Relaxed crystal structures

Co21B6Sb2 (Fm-3m), relaxed in r2SCAN:
{"group": "Fm-3m", "cell": {"a": 10.501}, "sites": [["Co", "4a", 0, 0, 0], ["Co", "32f", 0.3837, 0.3837, 0.3837], ["Co", "48h", 0, 0.1695, 0.1695], ["B", "24e", 0.2771, 0, 0], ["Sb", "8c", 0.25, 0.25, 0.25]]}

Mg2Co5B4 (Fmmm), relaxed in r2SCAN:
{"group": "Fmmm", "cell": {"a": 4.847, "b": 8.772, "c": 10.521}, "sites": [["Mg", "8i", 0, 0, 0.3609], ["Co", "4a", 0, 0, 0], ["Co", "8e", 0.25, 0.25, 0], ["Co", "8f", 0.25, 0.25, 0.25], ["B", "16m", 0, 0.146, 0.1371]]}

Mg2Co5B4 (Pbam), relaxed in r2SCAN:
{"group": "Pbam", "cell": {"a": 9.23, "b": 8.042, "c": 2.781}, "sites": [["Co", "2a", 0, 0, 0], ["Co", "4g", 0.0454, 0.3378, 0], ["Co", "4g", 0.2584, 0.0914, 0], ["Mg", "4h", 0.3175, 0.3385, 0.5], ["B", "4h", 0.1003, 0.1453, 0.5], ["B", "4h", 0.4096, 0.0349, 0.5]]}

LaCo2Si2 (I4/mmm), relaxed in r2SCAN:
{"group": "I4/mmm", "cell": {"a": 4.019, "c": 10.047}, "sites": [["La", "2a", 0, 0, 0], ["Co", "4d", 0, 0.5, 0.25], ["Si", "4e", 0, 0, 0.3578]]}
